Relaxed structures: Pnma PdSi(011) on Pnma PdGe(011)

1 cell of PdSi(011) on 1 of PdGe(011), with [100] along [100]; the film is strained by +3.0% and +2.6% in the plane and −2.5% along its normal. The learned potential PET-MAD placed the film on the substrate, for up to three pairs of terminations. DFT then relaxed up to 6 Å on each side of the interface, with the rest of the substrate held and the rest of the film rigid, and the same atoms of each slab alone.

The interface (16 Ge, 32 Pd and 16 Si atoms), relaxed in r2SCAN+rVV10:
64
Lattice="5.7658 0 0 0 7.217 0 0 0 35.84" pbc="T T F"
Ge 1.898 0.418 6.788
Ge 0.997 4.028 6.785
Pd 2.859 2.593 7.646
Pd 0.03 6.201 7.639
Pd 0.079 1.876 7.882
Pd 2.811 5.485 7.888
Ge 3.95 0.41 8.571
Ge 4.706 4.018 8.573
Ge 1.784 2.065 9.777
Ge 1.099 5.673 9.776
Pd 5.719 0.582 10.571
Pd 2.931 4.191 10.574
Pd 0.007 3.562 10.904
Pd 2.877 7.171 10.903
Ge 3.948 2.083 11.725
Ge 4.701 5.692 11.725
Ge 1.076 0.189 12.809
Ge 1.807 3.797 12.81
Pd 5.741 2.316 13.618
Pd 2.907 5.925 13.619
Pd 2.861 1.681 13.987
Pd 0.021 5.289 13.986
Ge 4.705 0.208 14.805
Ge 3.943 3.817 14.806
Ge 1.077 1.948 15.858
Ge 1.805 5.557 15.858
Pd 2.878 0.466 16.721
Pd 0.004 4.074 16.721
Pd 2.825 3.46 17.119
Pd 0.056 7.068 17.119
Ge 4.695 1.986 17.802
Ge 3.952 5.594 17.802
Si 1.028 3.601 18.905
Si 1.853 7.21 18.905
Pd 2.854 2.127 19.717
Pd 0.027 5.735 19.717
Pd 0.023 1.484 20.021
Pd 2.857 5.092 20.021
Si 3.906 0.02 20.709
Si 4.74 3.628 20.709
Si 1.827 1.552 21.843
Si 1.053 5.161 21.843
Pd 5.75 0.062 22.528
Pd 2.896 3.671 22.528
Pd 0.015 3.086 22.875
Pd 2.865 6.694 22.875
Si 3.944 1.595 23.597
Si 4.702 5.204 23.595
Si 1.873 3.15 24.712
Si 1.007 6.761 24.713
Pd 0.006 1.693 25.455
Pd 2.874 5.303 25.455
Pd 2.856 1.027 25.707
Pd 0.027 4.634 25.703
Si 3.908 3.193 26.416
Si 4.738 6.799 26.414
Si 1.058 1.042 27.676
Si 1.828 4.645 27.673
Pd 5.685 3.178 28.173
Pd 2.963 6.788 28.177
Pd 2.906 2.461 28.459
Pd 5.747 6.071 28.453
Si 4.769 1.028 29.122
Si 3.884 4.639 29.115

The strained slab of Pnma PdSi(011) alone (16 Pd and 16 Si atoms), relaxed in r2SCAN+rVV10:
32
Lattice="5.7658 0 0 0 7.217 0 0 0 23.04" pbc="T T F"
Si 1.866 0.069 6.481
Si 1.013 3.677 6.481
Pd 2.851 2.234 7.222
Pd 0.027 5.843 7.222
Pd 0.059 1.497 7.447
Pd 2.82 5.105 7.447
Si 3.919 0.041 7.941
Si 4.725 3.649 7.941
Si 1.818 1.48 9.252
Si 1.06 5.089 9.253
Pd 2.898 3.607 9.928
Pd 5.746 7.216 9.928
Pd 5.763 3.014 10.187
Pd 2.881 6.623 10.187
Si 3.942 1.516 10.945
Si 4.702 5.125 10.944
Si 1.872 3.099 12.079
Si 1.006 6.71 12.081
Pd 0.005 1.642 12.822
Pd 2.873 5.252 12.822
Pd 2.855 0.975 13.075
Pd 0.025 4.583 13.07
Si 3.906 3.142 13.784
Si 4.737 6.748 13.781
Si 1.056 0.991 15.043
Si 1.827 4.594 15.041
Pd 5.684 3.127 15.541
Pd 2.962 6.737 15.544
Pd 2.905 2.41 15.827
Pd 5.746 6.02 15.82
Si 4.768 0.977 16.49
Si 3.883 4.588 16.483
